Relaxed point defects in NdLuO3 (Pnma)

Each is one defect in a periodic cell, named by the atoms that it adds and removes. Nearby atoms may have rearranged, and its site needn't be the most stable one. Unless it was free, the lattice is the bulk crystal's, which may come from another functional.

One Lu vacancy (Lu15Nd16O48, charge -3), loosely relaxed in r2SCAN:
79
Lattice="0 0 11.4451 -5.9821 -8.3172 5.7226 5.9821 -8.3172 5.7226" pbc="T T T"
Nd -0.291 -1.912 2.751
Lu 2.975 -4.138 2.902
O 1.148 -3.487 3.969
O -1.893 -3.723 4.677
O -0.348 -6.233 5.02
Lu 0.006 -8.301 5.734
Lu 0.009 -4.115 5.748
Nd 3.568 -6.569 5.839
Nd -2.693 -6.208 5.756
O 0.329 -2.061 6.558
O 1.865 -7.898 6.842
O -3.969 -7.762 6.842
O 1.827 -4.856 6.812
O -1.232 -4.824 7.435
O -1.015 -7.876 7.606
O 4.786 -7.891 7.639
O -2.677 -10.36 7.869
O 3.342 -10.425 7.885
Nd 0.369 -6.194 8.424
Nd -0.341 -10.429 8.613
Lu -2.911 -8.276 8.611
Lu 2.995 -4.171 8.556
Lu 2.963 -8.341 8.684
Nd -0.368 -1.925 8.942
O -3.336 -6.204 9.338
O 2.609 -6.255 9.381
O 1.101 -3.658 9.597
O 1.154 -11.941 9.666
O 1.171 -9.03 9.745
O -4.822 -8.819 9.659
O -1.785 -11.713 10.288
O 4.123 -8.951 10.422
O -1.819 -3.559 10.352
O -1.885 -8.782 10.469
O -0.355 -6.281 10.635
O -0.35 -14.378 10.684
Nd 2.643 -10.492 11.342
Nd -3.387 -10.333 11.316
Lu 0.02 -8.328 11.448
Lu 0.03 -4.24 11.422
Lu -0.068 -12.409 11.462
Lu 5.947 -8.321 11.451
Nd -2.642 -6.265 11.543
Nd 3.356 -6.181 11.578
O 0.338 -2.24 12.113
O 0.371 -10.373 12.273
O 1.821 -13.004 12.518
O -4.117 -7.811 12.462
O 1.805 -7.66 12.522
O 1.797 -4.789 12.616
O -1.18 -13.172 13.189
O -1.113 -7.757 13.224
O 4.791 -7.662 13.191
O -1.192 -4.819 13.158
O -2.595 -10.428 13.507
O 3.343 -10.38 13.553
Nd 0.384 -14.748 14.001
Nd 0.352 -6.257 14.24
Lu 2.989 -12.46 14.309
Lu -2.983 -8.331 14.25
Lu 2.959 -8.302 14.259
Lu -2.976 -4.175 14.276
Nd -0.361 -10.346 14.475
O -3.326 -6.251 14.973
O 2.674 -6.224 15.071
O -4.71 -8.89 15.327
O 1.09 -8.758 15.335
O 1.21 -11.784 15.431
O -1.804 -8.822 16.042
O 4.003 -8.824 16.044
O -1.88 -11.863 16.089
O -0.36 -14.566 16.338
Lu 0.008 -12.509 17.109
Nd 2.688 -10.348 17.096
Nd -3.511 -10.117 17.085
O 0.351 -10.412 17.85
O 1.816 -13.075 18.247
O -1.146 -12.992 18.945
Nd 0.324 -14.562 20.04

One Lu vacancy (Lu15Nd16O48, charge -1), loosely relaxed in r2SCAN:
79
Lattice="0 0 11.4451 -5.9821 -8.3172 5.7226 5.9821 -8.3172 5.7226" pbc="T T T"
Nd -0.299 -1.888 2.676
O 1.138 -3.508 3.902
O -1.932 -3.499 4.677
O -0.306 -6.149 5.021
Lu -0.062 -4.043 5.659
Lu 0.04 -8.243 5.806
Nd -2.625 -6.271 5.831
Nd 3.268 -6.224 5.82
O 0.349 -1.995 6.501
O 1.847 -4.556 6.744
O -3.92 -7.883 6.837
O 1.788 -7.611 6.943
O -1.258 -4.668 7.401
O -1.12 -7.653 7.525
O 4.877 -8.045 7.794
O -2.613 -10.407 7.884
O 3.296 -10.386 7.883
Nd 0.355 -6.044 8.42
Lu 2.977 -12.437 8.635
Nd -0.335 -10.585 8.659
Lu -2.853 -8.303 8.676
Lu 2.946 -8.31 8.656
Nd -0.274 -2.007 8.782
O 2.619 -6.201 9.345
O -3.305 -6.224 9.363
O 1.04 -3.796 9.484
O 0.955 -12.301 9.64
O -4.776 -8.815 9.673
O 1.228 -9.18 9.771
O -1.714 -9.179 10.323
O -1.863 -12.19 10.385
O -1.851 -3.632 10.385
O 4.024 -8.63 10.566
O -0.387 -6.33 10.618
Nd -3.36 -10.575 11.274
Lu -0.009 -8.354 11.385
Lu -5.928 -8.262 11.434
Lu 0.076 -4.245 11.403
Nd 2.733 -10.233 11.505
Nd 3.366 -6.366 11.529
Lu -0.015 -12.338 11.604
Nd -2.649 -6.062 11.576
O 0.461 -2.297 12.105
O 0.401 -10.427 12.313
O 1.855 -7.903 12.532
O 1.73 -13.189 12.575
O -4.229 -7.479 12.587
O 1.753 -4.984 12.578
O -1.228 -13.322 13.089
O -1.129 -7.726 13.138
O 4.821 -7.701 13.195
O -1.211 -4.735 13.176
O -2.534 -10.405 13.444
O 3.364 -10.329 13.747
Nd 0.384 -14.821 14.06
Lu -2.974 -8.29 14.196
Nd 0.276 -6.217 14.217
Lu 2.93 -4.178 14.218
Lu 2.949 -12.478 14.32
Lu -2.939 -12.431 14.315
Lu 3.01 -8.22 14.33
Nd -0.335 -10.228 14.563
O -3.301 -6.227 15.02
O 2.537 -6.202 15.044
O -4.651 -8.988 15.262
O 1.179 -11.773 15.421
O 1.293 -8.842 15.551
O -1.798 -11.675 16.002
O -1.729 -8.673 15.991
O 4.357 -8.476 16.115
O 5.123 -7.185 16.111
O -0.333 -14.508 16.333
Lu -0.064 -12.476 17.09
Nd 2.613 -10.483 17.116
Nd -3.464 -9.931 17.116
O 0.333 -10.347 17.901
O 1.918 -12.725 18.132
O -1.144 -13.047 18.916
Nd 0.333 -14.602 20.023

One Lu vacancy (Lu15Nd16O48, charge +1), loosely relaxed in r2SCAN:
79
Lattice="0 0 11.4451 -5.9821 -8.3172 5.7226 5.9821 -8.3172 5.7226" pbc="T T T"
Nd -0.475 -2.166 3.14
O 1.161 -3.613 4.018
O -1.787 -3.708 4.63
O -0.375 -6.279 4.966
Nd 3.555 -6.672 5.79
Nd -2.61 -6.105 5.813
Lu 0.093 -4.207 5.836
O -3.959 -8.141 6.35
O 0.324 -2.142 6.558
O 1.791 -7.972 6.837
O 1.821 -4.99 6.88
O -1.289 -7.838 7.361
O -1.18 -4.865 7.486
O 4.736 -7.7 7.64
O -2.676 -10.424 7.871
O 3.293 -10.393 7.879
Nd 0.336 -6.459 8.369
Lu -3.064 -8.391 8.537
Lu 2.905 -4.166 8.54
Lu -2.962 -4.158 8.579
Lu -2.944 -12.468 8.703
Nd -0.333 -10.356 8.66
Lu 2.972 -8.342 8.674
Nd -0.465 -1.842 8.812
O -3.452 -6.298 9.079
O 2.569 -6.213 9.408
O 1.008 -8.736 9.632
O 1.202 -11.836 9.672
O -4.88 -8.904 9.67
O 1.218 -3.267 9.822
O -1.76 -11.615 10.306
O -1.727 -3.402 10.283
O 4.148 -9.073 10.382
O -1.969 -8.661 10.368
O -0.472 -6.193 10.59
O -0.389 -14.327 10.694
Lu -0.024 -4.291 11.287
Lu -0.067 -12.379 11.444
Nd 2.63 -10.573 11.371
Nd -3.367 -10.274 11.373
Nd -2.81 -6.43 11.374
Lu 5.897 -8.386 11.511
Lu -0.009 -8.249 11.487
Nd 3.31 -6.047 11.575
O 0.355 -10.272 12.216
O 1.921 -12.834 12.427
O -4.133 -7.96 12.538
O 1.846 -4.424 12.5
O 1.717 -7.474 12.56
O -1.252 -7.446 13.124
O -0.969 -4.304 13.245
O -1.088 -12.846 13.335
O 4.885 -7.903 13.365
O -2.649 -10.389 13.558
O 3.318 -10.4 13.562
Lu 2.861 -8.3 14.249
Nd 0.334 -6.024 14.222
Lu -3.003 -4.181 14.25
Nd 0.166 -14.542 14.277
Lu -2.845 -8.268 14.285
Nd -0.332 -10.598 14.432
O 2.602 -6.231 15.031
O -3.298 -6.232 15.053
O 1.158 -9.019 15.382
O 1.212 -12.035 15.465
O -4.81 -8.607 15.596
O -1.705 -9.12 15.902
O -1.83 -12.116 16.108
O 3.981 -8.774 16.063
O -0.364 -14.64 16.512
O -5.101 -8.683 17.039
Nd -3.169 -10.509 17.067
Nd 2.626 -10.322 17.067
Lu -0.029 -8.368 17.072
Lu 0.057 -12.545 17.248
O 0.273 -10.467 17.877
O 1.867 -13.194 18.269
O -1.165 -13.094 18.987
Nd 0.316 -14.607 20.079

One Lu vacancy (Lu15Nd16O48, charge -2, atomic moments summing to 0.9 μB), loosely relaxed in r2SCAN:
79
Lattice="0 0 11.4451 -5.9821 -8.3172 5.7226 5.9821 -8.3172 5.7226" pbc="T T T"
Nd -0.26 -1.839 2.714
Lu 2.957 -4.117 2.925
O 1.138 -3.446 3.985
O -1.94 -3.805 4.718
O -0.364 -6.234 5.026
Lu -0.001 -8.289 5.739
Nd -2.711 -6.139 5.743
Lu 0.016 -4.12 5.744
Nd 3.569 -6.577 5.834
O 0.317 -2.071 6.579
O 1.909 -7.983 6.802
O 1.812 -4.895 6.806
O -4.001 -7.705 6.886
O -1.226 -4.783 7.458
O -0.997 -7.888 7.63
O 4.814 -7.92 7.663
O 3.369 -10.449 7.886
O -2.7 -10.337 7.872
Nd 0.355 -6.161 8.454
Lu 3 -4.196 8.529
Nd -0.345 -10.443 8.588
Lu -2.908 -8.258 8.603
Lu 2.959 -8.358 8.686
Nd -0.343 -1.985 8.92
O -3.322 -6.183 9.34
O 2.616 -6.281 9.361
O 1.144 -11.976 9.645
O 1.084 -3.741 9.58
O -4.809 -8.772 9.676
O 1.174 -9.053 9.755
O -1.793 -11.679 10.302
O -1.809 -3.53 10.348
O 4.123 -8.975 10.425
O -1.907 -8.719 10.481
O -0.341 -14.389 10.657
O -0.35 -6.289 10.668
Nd 2.64 -10.516 11.349
Nd -3.399 -10.292 11.337
Lu 0.024 -8.332 11.442
Lu -0.004 -4.242 11.431
Lu -0.08 -12.412 11.456
Lu 5.924 -8.323 11.46
Nd -2.662 -6.312 11.545
Nd 3.352 -6.132 11.562
O 0.343 -2.23 12.074
O 0.363 -10.372 12.254
O 1.802 -12.959 12.533
O -4.126 -7.86 12.489
O 1.801 -7.648 12.531
O 1.793 -4.741 12.607
O -1.216 -4.888 13.14
O -1.199 -13.204 13.161
O 4.771 -7.603 13.168
O -1.091 -7.851 13.263
O -2.605 -10.451 13.521
O 3.342 -10.35 13.565
Nd 0.375 -14.736 14.042
Lu 2.983 -8.281 14.244
Lu 2.98 -12.438 14.321
Lu -2.999 -8.343 14.287
Nd 0.354 -6.291 14.251
Lu -2.959 -4.184 14.269
Nd -0.36 -10.303 14.461
O -3.329 -6.273 14.965
O 2.666 -6.197 15.078
O 1.094 -8.698 15.317
O 1.206 -11.756 15.432
O -4.678 -8.989 15.381
O -1.791 -8.876 16.049
O 4.014 -8.777 16.037
O -1.902 -11.918 16.091
O -0.356 -14.563 16.356
Lu 0.011 -12.497 17.099
Nd 2.678 -10.316 17.109
Nd -3.464 -10.239 17.063
O 0.343 -10.41 17.83
O 1.798 -13.094 18.259
O -1.152 -12.929 18.951
Nd 0.321 -14.501 19.999

One Lu vacancy (Lu15Nd16O48, atomic moments summing to 0.9 μB), loosely relaxed in r2SCAN:
79
Lattice="0 0 11.4451 -5.9821 -8.3172 5.7226 5.9821 -8.3172 5.7226" pbc="T T T"
Nd -0.301 -1.884 2.659
O 1.134 -3.531 3.89
O -1.939 -3.518 4.687
O -0.285 -6.163 5.021
Lu -0.07 -4.053 5.65
Lu 0.036 -8.25 5.809
Nd -2.632 -6.273 5.827
Nd 3.214 -6.173 5.879
O 0.353 -2.004 6.47
O -3.956 -7.86 6.841
O 1.824 -4.562 6.767
O 1.769 -7.599 6.963
O -1.248 -4.661 7.412
O -1.125 -7.657 7.523
O 4.848 -8.016 7.728
O -2.626 -10.408 7.879
O 3.288 -10.39 7.89
Nd 0.34 -6.051 8.436
Lu 2.987 -12.442 8.642
Nd -0.33 -10.558 8.664
Lu -2.866 -8.306 8.658
Lu 2.947 -8.308 8.656
Nd -0.236 -2.042 8.719
O 2.622 -6.195 9.344
O -3.311 -6.229 9.357
O 1.071 -3.77 9.518
O 0.96 -12.281 9.648
O -4.774 -8.844 9.677
O 1.233 -9.167 9.792
O -1.721 -9.148 10.326
O -1.859 -12.172 10.393
O -1.873 -3.667 10.4
O 4.033 -8.653 10.553
O -0.376 -6.321 10.636
Nd -3.362 -10.55 11.263
Lu -5.937 -8.27 11.417
Lu -0.016 -8.35 11.4
Lu 0.068 -4.24 11.407
Nd 2.736 -10.261 11.486
Nd 3.36 -6.339 11.522
Lu -0.012 -12.303 11.606
Nd -2.645 -6.063 11.556
O 0.384 -2.247 12.051
O 0.416 -10.4 12.323
O 1.724 -13.182 12.57
O 1.849 -7.87 12.568
O -4.215 -7.499 12.568
O 1.759 -4.951 12.587
O -1.238 -13.306 13.077
O -1.103 -7.728 13.172
O 4.836 -7.708 13.219
O -1.205 -4.724 13.184
O -2.538 -10.396 13.444
O 3.385 -10.331 13.752
Nd 0.375 -14.813 14.044
Lu -2.959 -8.292 14.197
Nd 0.299 -6.194 14.217
Lu 2.95 -4.175 14.23
Lu 2.942 -12.481 14.315
Lu -2.935 -12.423 14.326
Lu 2.995 -8.239 14.288
Nd -0.325 -10.213 14.561
O -3.309 -6.232 15.015
O 2.62 -6.227 15.065
O -4.671 -8.961 15.252
O 1.168 -11.781 15.421
O 1.351 -8.865 15.591
O -1.82 -11.661 16.012
O -1.733 -8.688 16
O 4.452 -8.484 16.131
O 5.154 -7.307 16.162
O -0.35 -14.513 16.337
Lu -0.083 -12.465 17.08
Nd 2.585 -10.529 17.133
Nd -3.488 -9.958 17.099
O 0.331 -10.358 17.907
O 1.859 -12.801 18.187
O -1.159 -13.057 18.893
Nd 0.397 -14.553 19.889

One Lu vacancy (Lu15Nd16O48, charge +3), loosely relaxed in r2SCAN:
79
Lattice="0 0 11.4451 -5.9821 -8.3172 5.7226 5.9821 -8.3172 5.7226" pbc="T T T"
Nd -0.411 -2.231 3.137
O 1.133 -3.726 3.995
O -1.814 -3.745 4.639
O -0.379 -6.3 4.974
O -4.257 -8.195 5.713
Nd 3.429 -6.536 5.659
Nd -2.633 -6.11 5.777
Lu 0.057 -4.202 5.849
O 0.333 -2.158 6.593
O 1.86 -7.971 6.796
O 1.803 -4.988 6.849
O -1.325 -7.867 7.348
O -5.809 -8.331 7.509
O 4.904 -7.724 7.524
O -1.207 -4.916 7.468
O -2.758 -10.391 7.808
O 3.384 -10.372 7.849
Nd 0.317 -6.464 8.338
Lu 2.894 -4.176 8.511
Lu -2.977 -12.437 8.625
Nd -0.384 -10.353 8.648
Lu -3.093 -8.393 8.571
Lu -2.92 -4.141 8.569
Lu 2.925 -8.389 8.668
Nd -0.436 -1.788 8.866
O -3.45 -6.299 9.071
O 2.676 -6.267 9.304
O 1.191 -11.822 9.635
O 1.042 -8.749 9.591
O -4.793 -9.042 9.817
O 1.202 -3.313 9.785
O -1.784 -11.647 10.262
O 4.189 -9.063 10.319
O -1.943 -8.691 10.321
O -1.72 -3.368 10.274
O -0.459 -6.212 10.554
O -0.426 -14.339 10.681
Lu -0.039 -4.311 11.273
Lu -0.06 -12.382 11.4
Nd 2.647 -10.58 11.366
Nd -3.342 -10.304 11.406
Nd -2.809 -6.437 11.389
Lu 5.91 -8.411 11.532
Lu 0.014 -8.247 11.46
Nd 3.325 -6.044 11.523
O 0.357 -10.277 12.174
O 1.905 -12.845 12.432
O 1.847 -4.43 12.439
O 1.757 -7.504 12.518
O -4.123 -7.96 12.558
O -1.238 -7.487 13.094
O -0.974 -4.344 13.237
O -1.131 -12.821 13.257
O 4.929 -7.922 13.406
O -2.66 -10.379 13.604
O 3.368 -10.398 13.557
Lu 2.873 -8.314 14.219
Nd 0.319 -6.037 14.234
Lu -2.826 -8.249 14.286
Nd 0.233 -14.293 14.374
Nd -0.333 -10.577 14.393
O -3.309 -6.224 15.013
O 2.611 -6.225 14.972
O 1.132 -12.153 15.36
O 1.186 -9.03 15.377
O -1.682 -9.122 15.899
O -4.589 -8.684 15.871
O -1.815 -12.155 16.069
O 4.003 -8.716 16.065
O -0.325 -14.647 16.552
Nd -3.183 -10.547 16.987
Nd 2.669 -10.272 17.072
Lu -0.028 -8.386 17.065
Lu 0.068 -12.51 17.26
O 0.32 -10.455 17.885
O 1.886 -13.171 18.231
O -1.169 -13.065 18.968
Lu 2.977 -12.482 19.949
Nd 0.31 -14.566 20.051

One Lu vacancy (Lu15Nd16O48, charge +2, atomic moments summing to 0.9 μB), loosely relaxed in r2SCAN:
79
Lattice="0 0 11.4451 -5.9821 -8.3172 5.7226 5.9821 -8.3172 5.7226" pbc="T T T"
Nd -0.406 -2.219 3.144
O 1.132 -3.727 4.002
O -1.811 -3.732 4.639
O -0.393 -6.302 4.972
O -4.15 -8.188 5.689
Nd 3.442 -6.549 5.657
Nd -2.65 -6.127 5.779
Lu -0.067 -0.102 5.812
Lu 0.05 -4.2 5.859
O 0.331 -2.164 6.616
O 1.855 -7.969 6.796
O 1.804 -4.993 6.845
O -1.307 -7.896 7.36
O -5.88 -8.315 7.527
O -1.212 -4.935 7.468
O 4.83 -7.667 7.552
O -2.769 -10.396 7.802
O 3.387 -10.364 7.847
Nd 0.315 -6.471 8.339
Lu 2.892 -4.179 8.508
Lu -2.976 -12.443 8.624
Nd -0.39 -10.347 8.643
Lu -3.104 -8.4 8.572
Lu -2.911 -4.14 8.566
Lu 2.917 -8.39 8.672
Nd -0.42 -1.761 8.892
O -3.45 -6.304 9.065
O 2.655 -6.263 9.318
O 1.197 -11.808 9.633
O 1.022 -8.744 9.587
O -4.775 -9.062 9.841
O 1.203 -3.32 9.784
O -1.784 -11.639 10.253
O 4.185 -9.063 10.327
O -1.948 -8.692 10.323
O -1.716 -3.362 10.277
O -0.468 -6.206 10.551
O -0.429 -14.333 10.66
Lu -0.036 -4.309 11.272
Lu -0.062 -12.383 11.39
Nd 2.647 -10.577 11.374
Nd -3.348 -10.31 11.399
Nd -2.815 -6.446 11.391
Lu 0.008 -8.246 11.464
Nd 3.329 -6.046 11.523
O 0.356 -10.275 12.174
O 1.907 -12.84 12.429
O 1.845 -4.445 12.442
O 1.765 -7.51 12.507
O -4.127 -7.951 12.566
O -1.238 -7.462 13.091
O -0.968 -4.329 13.24
O -1.13 -12.823 13.253
O 4.935 -7.921 13.412
O -2.662 -10.386 13.6
O 3.375 -10.399 13.556
Lu 2.873 -8.314 14.22
Nd 0.314 -6.031 14.235
Lu -2.828 -8.259 14.294
Nd 0.23 -14.302 14.366
Nd -0.332 -10.586 14.391
O -3.299 -6.211 15.008
O 2.6 -6.227 14.973
O 1.137 -12.159 15.362
O 1.191 -9.045 15.374
O -4.566 -8.7 15.838
O -1.649 -9.148 15.878
O -1.813 -12.158 16.064
O 3.994 -8.718 16.068
O -0.32 -14.65 16.548
Nd -3.19 -10.521 16.971
Nd 2.669 -10.269 17.074
Lu -0.022 -8.387 17.059
Lu 0.065 -12.512 17.259
O 0.323 -10.46 17.886
O 1.893 -13.163 18.227
O -1.167 -13.073 18.966
Nd 0.323 -14.573 20.049
Lu 2.98 -12.473 19.952

Nd in place of one Lu atom (Lu15Nd17O48), loosely relaxed in r2SCAN:
80
Lattice="0 0 11.4451 -5.9821 -8.3172 5.7226 5.9821 -8.3172 5.7226" pbc="T T T"
Nd -0.336 -1.965 2.999
O 1.213 -3.435 3.998
O -1.859 -3.736 4.654
O -0.342 -6.243 4.975
Lu -0.052 -8.315 5.744
Lu 0.061 -4.175 5.673
Nd 3.285 -6.37 5.767
Nd -2.624 -6.094 5.829
O 0.36 -2.099 6.419
O 1.847 -7.9 6.817
O 1.807 -4.849 6.808
O -4.147 -7.511 6.892
O -1.192 -7.581 7.447
O -1.093 -4.554 7.542
O 4.902 -7.959 7.682
O -2.635 -10.321 7.837
O 3.351 -10.479 7.852
Lu -2.951 -8.258 8.545
Nd 0.352 -6.145 8.509
Lu 3.038 -4.24 8.511
Lu -3.024 -12.426 8.612
Lu 2.96 -8.382 8.646
Nd -0.299 -2.304 8.602
Nd -0.334 -10.499 8.676
O 2.657 -6.32 9.322
O -3.334 -6.154 9.353
O 1.121 -12.069 9.607
O 1.12 -3.846 9.616
O 1.186 -9.05 9.725
O -4.842 -8.72 9.664
O -1.8 -11.777 10.324
O -1.788 -3.45 10.348
O 4.157 -8.992 10.394
O -1.871 -8.739 10.383
O -0.422 -14.487 10.611
O -0.352 -6.264 10.714
Nd -3.317 -10.288 11.335
Nd 2.639 -10.52 11.37
Lu 0.038 -8.342 11.422
Lu -0.043 -12.493 11.452
Lu 5.939 -8.324 11.497
Nd 3.335 -6.167 11.538
Lu -0.043 -4.194 11.478
Nd -2.65 -6.374 11.557
O 0.337 -10.409 12.176
O 0.4 -2.178 12.266
O 1.916 -12.828 12.475
O 1.797 -7.656 12.547
O 1.897 -4.608 12.483
O -4.136 -7.872 12.555
O -1.179 -13.24 13.151
O 4.789 -7.603 13.202
O -1.211 -4.932 13.161
O -1.134 -7.939 13.258
O -2.63 -10.492 13.545
O 3.363 -10.337 13.58
Nd 0.329 -6.386 14.206
Nd 0.331 -14.661 14.285
Lu 3.01 -8.286 14.259
Lu -2.953 -4.218 14.268
Lu 2.967 -12.424 14.363
Nd -0.339 -10.295 14.384
Lu -3.016 -8.39 14.362
O 2.608 -6.164 15.021
O -3.37 -6.329 15.079
O 1.08 -8.716 15.328
O 1.188 -11.768 15.427
O -4.72 -9.233 15.397
O -1.855 -12.092 16.073
O -1.806 -9.035 16.074
O 3.941 -8.657 16.182
O -0.33 -14.56 16.489
Lu 0.042 -12.461 17.138
Nd -3.301 -10.584 17.066
Nd 2.625 -10.299 17.101
Nd -5.92 -8.333 17.119
O 0.336 -10.398 17.899
O 1.819 -13.134 18.256
O -1.13 -12.868 18.959
Nd 0.339 -14.415 19.88

Nd in place of one Lu atom (Lu15Nd17O48, charge +2), loosely relaxed in r2SCAN:
80
Lattice="0 0 11.4451 -5.9821 -8.3172 5.7226 5.9821 -8.3172 5.7226" pbc="T T T"
Nd -0.37 -2.044 2.941
O 1.039 -3.681 3.741
O -1.885 -3.701 4.681
O -0.305 -6.255 4.895
Lu 0.064 -4.192 5.585
Lu 0.004 -8.289 5.767
Nd 3.237 -6.185 5.798
Nd -2.563 -6.074 5.86
O 0.406 -2.089 6.197
O 1.902 -4.519 6.718
O -4.165 -7.409 6.933
O 1.617 -7.529 7.011
O 4.43 -7.998 7.081
O -1.267 -7.574 7.413
O -1.063 -4.551 7.474
O -2.659 -10.351 7.84
O 3.29 -10.445 7.957
Nd -0.19 -2.27 8.421
Nd 0.304 -6.139 8.522
Lu 2.81 -8.366 8.647
Lu -2.978 -8.281 8.564
Nd -0.383 -10.482 8.734
O 2.666 -6.277 9.331
O -5.054 -8.547 9.419
O -3.217 -6.137 9.356
O 1.094 -12.038 9.617
O 1.152 -3.804 9.568
O 1.121 -9.02 9.747
O -1.838 -11.877 10.337
O -1.719 -3.314 10.264
O -1.874 -8.821 10.373
O 4.083 -8.827 10.38
O -0.47 -14.515 10.534
O -0.328 -6.247 10.762
Lu -0.011 -12.53 11.446
Nd 2.622 -10.469 11.366
Lu 5.972 -8.316 11.42
Lu -0.001 -4.117 11.409
Nd -3.222 -10.394 11.471
Lu -0.014 -8.347 11.464
Nd 3.317 -6.251 11.508
Nd -2.614 -6.319 11.59
O 0.295 -10.427 12.206
O 0.446 -2.109 12.242
O 1.894 -4.673 12.439
O 1.933 -12.819 12.486
O -4.102 -7.855 12.522
O 1.827 -7.768 12.598
O -1.223 -4.742 13.126
O -1.156 -13.294 13.15
O -1.119 -7.771 13.258
O 4.922 -7.866 13.356
O -2.535 -10.462 13.607
O 3.409 -10.334 13.562
Nd 0.345 -6.157 14.121
Lu -2.91 -12.563 14.266
Lu 3.05 -12.383 14.322
Lu 2.974 -8.304 14.25
Lu -2.993 -4.218 14.34
Lu 2.965 -4.137 14.29
Nd 0.495 -14.46 14.385
Lu -2.931 -8.339 14.35
Nd -0.269 -10.37 14.468
O 2.636 -6.239 14.991
O -3.404 -6.315 15.104
O 1.114 -12.068 15.338
O -4.675 -9.218 15.316
O 1.386 -9.026 15.591
O -1.786 -12.011 16.031
O -1.74 -9.017 16.057
O -0.329 -14.544 16.563
Nd -3.24 -10.562 17.035
Nd -5.7 -8.245 17.028
Lu -0.014 -12.464 17.193
Nd 2.586 -10.56 17.212
O 3.92 -8.56 17.212
O 0.322 -10.404 17.958
O 1.893 -12.98 18.192
O -1.179 -12.985 18.931
Nd 0.334 -14.478 19.833

Nd in place of one Lu atom (Lu15Nd17O48, charge -2), loosely relaxed in r2SCAN:
80
Lattice="0 0 11.4451 -5.9821 -8.3172 5.7226 5.9821 -8.3172 5.7226" pbc="T T T"
Lu 2.969 -4.134 2.95
Nd -0.309 -1.948 2.962
O 1.207 -3.428 4.017
O -1.873 -3.79 4.689
O -0.344 -6.256 4.98
Lu -0.052 -8.321 5.737
Lu 0.075 -4.192 5.69
Nd 3.381 -6.456 5.842
Nd -2.616 -6.085 5.833
O 0.349 -2.119 6.416
O 1.8 -4.914 6.819
O 1.829 -7.94 6.852
O -4.162 -7.479 6.909
O -1.203 -7.596 7.435
O 4.89 -7.995 7.604
O -1.084 -4.609 7.553
O 3.355 -10.516 7.862
O -2.664 -10.294 7.991
Nd 0.373 -6.187 8.514
Lu 3.04 -4.255 8.499
Lu -2.959 -8.223 8.565
Nd -0.187 -2.298 8.643
Nd -0.348 -10.492 8.692
Lu 2.982 -8.426 8.651
O 2.694 -6.36 9.273
O -3.325 -6.135 9.382
O -4.884 -8.685 9.643
O 1.162 -12.009 9.669
O 1.163 -3.93 9.651
O 1.21 -9.048 9.761
O -1.813 -8.734 10.347
O -1.766 -11.76 10.355
O 4.193 -9.027 10.386
O -1.743 -3.424 10.363
O -0.389 -14.452 10.665
O -0.316 -6.283 10.732
Nd -3.331 -10.231 11.324
Nd 2.661 -10.537 11.387
Lu -0.027 -12.473 11.485
Lu 0.037 -8.369 11.464
Nd 3.296 -6.145 11.514
Lu -0.02 -4.205 11.502
Lu 5.936 -8.31 11.567
Nd -2.608 -6.41 11.596
O 0.358 -10.407 12.23
O -3.965 -8.041 12.333
O 0.442 -2.212 12.27
O 1.939 -12.809 12.509
O 1.77 -7.657 12.579
O 1.852 -4.682 12.585
O 4.566 -7.385 12.989
O -1.179 -13.261 13.149
O -1.213 -4.948 13.181
O -1.163 -7.969 13.292
O -2.71 -10.511 13.547
O 3.452 -10.318 13.588
Nd 0.313 -14.722 14.249
Nd 0.329 -6.417 14.211
Lu 3.053 -8.27 14.262
Lu -2.969 -4.251 14.289
Lu 3.002 -12.413 14.389
Nd -0.396 -10.27 14.441
Lu -3.233 -8.486 14.444
O -5.462 -8.397 14.555
O -3.39 -6.356 15.098
O 2.635 -6.177 15.097
O 1.109 -8.715 15.336
O 1.248 -11.703 15.475
O -1.755 -12.094 15.974
O -1.756 -9.06 16.044
O 3.935 -8.651 16.213
O -0.313 -14.563 16.463
Nd -5.774 -8.398 16.949
Lu 0.074 -12.488 17.143
Nd 2.636 -10.286 17.097
Nd -3.178 -10.689 17.186
O 0.329 -10.402 17.91
O 1.809 -13.201 18.293
O -1.146 -12.768 18.962
Nd 0.257 -14.435 19.934
